Relaxed structures: R-3m KHoS2(0001) on P63/mmc BN(0001)

6 cells of KHoS2(0001) on 14 of BN(0001), with [1-100] along [5-4-10]; the film is strained by −4.4% and −4.4% in the plane and +3.2% along its normal. The learned potential PET-MAD placed the film on the substrate, for up to three pairs of terminations. DFT then relaxed up to 6 Å on each side of the interface, with the rest of the substrate held and the rest of the film rigid, and the same atoms of each slab alone.

The interface (84 B, 18 Ho, 18 K, 84 N and 36 S atoms), relaxed in r2SCAN+rVV10:
240
Lattice="-1.2511 6.5011 0 -11.2603 -2.1671 0 0 0 56" pbc="T T F"
N -9.993 -1.444 7.089
B -11.244 -0.722 7.089
B -8.741 -0.722 7.089
B -6.239 -0.722 7.089
N -11.244 0.723 7.089
N -8.742 0.723 7.089
N -6.239 0.723 7.089
N -3.737 0.723 7.089
N -1.235 0.723 7.089
B -9.992 1.445 7.089
B -7.49 1.445 7.089
B -4.988 1.445 7.089
B -2.486 1.445 7.089
N -9.993 2.89 7.089
N -7.49 2.89 7.089
N -4.988 2.89 7.089
N -2.486 2.89 7.089
B -11.244 3.612 7.089
B -8.741 3.612 7.089
B -6.239 3.612 7.089
B -3.737 3.612 7.089
B -1.234 3.612 7.089
N -8.742 5.057 7.089
N -6.239 5.057 7.089
N -3.737 5.057 7.089
N -1.235 5.057 7.089
B -4.988 5.779 7.089
B -2.486 5.779 7.089
B -10.019 -1.454 10.412
N -11.27 -0.732 10.412
N -8.768 -0.731 10.412
N -6.266 -0.732 10.412
B -11.27 0.713 10.412
B -8.768 0.713 10.412
B -6.265 0.713 10.412
B -3.763 0.713 10.412
B -1.261 0.713 10.412
N -10.019 1.436 10.412
N -7.517 1.436 10.412
N -5.014 1.436 10.412
N -2.512 1.436 10.412
B -10.019 2.88 10.412
B -7.516 2.88 10.412
B -5.014 2.88 10.412
B -2.512 2.88 10.412
N -11.27 3.603 10.412
N -8.768 3.603 10.412
N -6.266 3.603 10.412
N -3.763 3.603 10.412
N -1.261 3.603 10.412
B -8.768 5.047 10.412
B -6.265 5.047 10.412
B -3.763 5.047 10.412
B -1.261 5.047 10.412
N -5.014 5.77 10.412
N -2.512 5.77 10.412
N -10.009 -1.445 13.781
N -7.507 -1.445 13.781
B -11.26 -0.722 13.781
B -8.758 -0.722 13.781
B -6.256 -0.722 13.781
B -3.753 -0.722 13.781
N -11.26 0.722 13.781
N -8.758 0.722 13.781
N -6.256 0.722 13.781
N -3.753 0.722 13.781
N -1.251 0.722 13.781
B -10.009 1.445 13.781
B -7.507 1.445 13.781
B -5.005 1.445 13.781
B -2.502 1.445 13.781
N -10.009 2.889 13.781
N -7.507 2.889 13.781
N -5.005 2.889 13.781
N -2.502 2.889 13.781
B -11.26 3.612 13.781
B -8.758 3.612 13.781
B -6.256 3.612 13.781
B -3.753 3.612 13.781
B -1.251 3.612 13.781
N -6.256 5.056 13.781
N -3.753 5.056 13.781
N -1.251 5.056 13.781
B -2.502 5.779 13.781
B -10.009 -1.445 17.016
B -7.507 -1.445 17.016
N -11.26 -0.722 17.016
N -8.758 -0.722 17.016
N -6.256 -0.722 17.016
N -3.753 -0.722 17.016
B -11.26 0.722 17.016
B -8.758 0.722 17.016
B -6.256 0.722 17.016
B -3.753 0.722 17.016
B -1.251 0.722 17.016
N -10.009 1.445 17.016
N -7.507 1.445 17.016
N -5.005 1.445 17.016
N -2.502 1.445 17.016
B -10.009 2.889 17.016
B -7.507 2.889 17.016
B -5.005 2.889 17.016
B -2.502 2.889 17.016
N -11.26 3.612 17.016
N -8.758 3.612 17.016
N -6.256 3.612 17.016
N -3.753 3.612 17.016
N -1.251 3.612 17.016
B -6.256 5.056 17.016
B -3.753 5.056 17.016
B -1.251 5.056 17.016
N -2.502 5.779 17.016
N -10.001 -1.437 20.358
N -7.499 -1.437 20.358
B -11.252 -0.715 20.356
B -8.75 -0.715 20.358
B -6.248 -0.715 20.358
B -3.745 -0.715 20.356
N -11.252 0.73 20.357
N -8.75 0.73 20.359
N -6.248 0.73 20.359
N -3.745 0.73 20.357
N -1.243 0.73 20.357
B -10.001 1.452 20.357
B -7.499 1.452 20.358
B -4.996 1.452 20.357
B -2.494 1.452 20.355
N -10.001 2.897 20.357
N -7.499 2.897 20.357
N -4.997 2.897 20.356
N -2.494 2.897 20.355
B -11.252 3.619 20.357
B -8.75 3.619 20.358
B -6.247 3.619 20.357
B -3.745 3.619 20.355
B -1.243 3.619 20.355
N -6.248 5.064 20.357
N -3.745 5.064 20.355
N -1.243 5.064 20.355
B -2.494 5.786 20.356
B -10.012 -1.432 23.709
B -7.51 -1.431 23.712
N -11.265 -0.706 23.711
N -8.762 -0.705 23.72
N -6.259 -0.706 23.717
N -3.757 -0.706 23.706
B -11.265 0.742 23.694
B -8.763 0.741 23.696
B -6.26 0.738 23.705
B -3.757 0.737 23.69
B -1.255 0.735 23.691
N -10.013 1.461 23.696
N -7.511 1.461 23.713
N -5.008 1.461 23.71
N -2.506 1.461 23.703
B -10.012 2.908 23.71
B -7.511 2.909 23.714
B -5.009 2.91 23.705
B -2.507 2.909 23.698
N -11.264 3.628 23.701
N -8.762 3.629 23.704
N -6.26 3.628 23.702
N -3.757 3.628 23.695
N -1.255 3.628 23.695
B -6.259 5.07 23.712
B -3.756 5.072 23.705
B -1.254 5.073 23.705
N -2.505 5.795 23.695
K -8.186 0.111 26.945
K -4.443 0.842 26.951
K -0.69 1.573 26.95
S -9.859 -1.348 28.822
S -6.104 -0.627 28.826
S -2.352 0.098 28.825
S -8.614 2.3 28.814
S -4.861 3.024 28.819
S -1.109 3.748 28.821
Ho -10.282 0.854 30.364
Ho -6.529 1.576 30.366
Ho -2.776 2.299 30.367
Ho -9.025 4.432 30.374
Ho -5.271 5.156 30.377
Ho -1.518 5.88 30.376
S -8.194 0.111 31.91
S -4.441 0.835 31.913
S -0.686 1.558 31.912
S -10.697 3.008 31.923
S -6.944 3.73 31.923
S -3.19 4.454 31.925
K -9.862 -1.329 34.11
K -6.109 -0.607 34.11
K -2.355 0.116 34.11
K -8.611 2.283 34.11
K -4.858 3.005 34.11
K -1.104 3.727 34.11
S -10.279 0.837 36.315
S -6.525 1.56 36.315
S -2.772 2.282 36.315
S -9.028 4.449 36.315
S -5.274 5.171 36.315
S -1.521 5.894 36.315
Ho -8.194 0.116 37.863
Ho -4.44 0.838 37.863
Ho -0.687 1.56 37.863
Ho -10.696 3.005 37.863
Ho -6.942 3.728 37.863
Ho -3.189 4.45 37.863
S -9.862 -1.329 39.411
S -6.108 -0.607 39.411
S -2.355 0.115 39.411
S -8.61 2.282 39.411
S -4.857 3.005 39.411
S -1.104 3.727 39.411
K -10.279 0.838 41.615
K -6.526 1.56 41.615
K -2.772 2.283 41.615
K -9.028 4.45 41.615
K -5.275 5.172 41.615
K -1.521 5.894 41.615
S -8.195 0.121 43.788
S -4.442 0.843 43.788
S -0.688 1.566 43.788
S -10.695 2.996 43.779
S -6.942 3.718 43.779
S -3.188 4.44 43.779
Ho -9.863 -1.342 45.351
Ho -6.109 -0.62 45.351
Ho -2.356 0.103 45.351
Ho -8.617 2.297 45.358
Ho -4.864 3.019 45.358
Ho -1.11 3.742 45.358
S -10.282 0.849 46.922
S -6.529 1.572 46.922
S -2.775 2.294 46.922
S -9.024 4.434 46.911
S -5.271 5.157 46.911
S -1.518 5.879 46.911
K -8.189 0.095 48.828
K -4.436 0.818 48.828
K -0.682 1.54 48.828

The strained slab of R-3m KHoS2(0001) alone (18 Ho, 18 K and 36 S atoms), relaxed in r2SCAN+rVV10:
72
Lattice="-1.2511 6.5011 0 -11.2603 -2.1671 0 0 0 35.84" pbc="T T F"
K -8.196 0.129 7.006
K -4.442 0.851 7.006
K -0.688 1.571 7.006
S -9.858 -1.344 8.876
S -6.105 -0.622 8.876
S -2.352 0.1 8.876
S -8.614 2.301 8.877
S -4.861 3.023 8.877
S -1.107 3.745 8.877
Ho -10.282 0.855 10.424
Ho -6.529 1.578 10.424
Ho -2.775 2.3 10.425
Ho -9.024 4.434 10.427
Ho -5.271 5.157 10.426
Ho -1.518 5.879 10.426
S -8.193 0.112 11.966
S -4.439 0.834 11.966
S -0.686 1.556 11.966
S -10.697 3.011 11.976
S -6.944 3.734 11.976
S -3.19 4.456 11.975
K -9.862 -1.329 14.168
K -6.109 -0.607 14.168
K -2.355 0.115 14.168
K -8.611 2.283 14.168
K -4.858 3.005 14.168
K -1.104 3.727 14.168
S -10.279 0.837 16.372
S -6.525 1.56 16.372
S -2.772 2.282 16.372
S -9.028 4.449 16.372
S -5.274 5.171 16.372
S -1.521 5.894 16.372
Ho -8.194 0.116 17.92
Ho -4.44 0.838 17.92
Ho -0.687 1.56 17.92
Ho -10.696 3.005 17.92
Ho -6.942 3.727 17.92
Ho -3.189 4.45 17.92
S -9.862 -1.329 19.469
S -6.108 -0.607 19.469
S -2.355 0.115 19.469
S -8.61 2.282 19.469
S -4.857 3.005 19.469
S -1.104 3.727 19.469
K -10.279 0.838 21.672
K -6.526 1.56 21.672
K -2.772 2.283 21.672
K -9.028 4.45 21.672
K -5.275 5.172 21.672
K -1.521 5.894 21.672
S -8.195 0.121 23.846
S -4.442 0.843 23.846
S -0.688 1.566 23.846
S -10.695 2.996 23.836
S -6.942 3.718 23.836
S -3.188 4.44 23.836
Ho -9.863 -1.342 25.408
Ho -6.109 -0.62 25.408
Ho -2.356 0.102 25.408
Ho -8.617 2.297 25.416
Ho -4.864 3.019 25.416
Ho -1.11 3.742 25.416
S -10.282 0.849 26.98
S -6.529 1.572 26.98
S -2.775 2.294 26.98
S -9.024 4.434 26.968
S -5.271 5.156 26.968
S -1.518 5.879 26.968
K -8.189 0.095 28.885
K -4.436 0.817 28.885
K -0.682 1.54 28.885
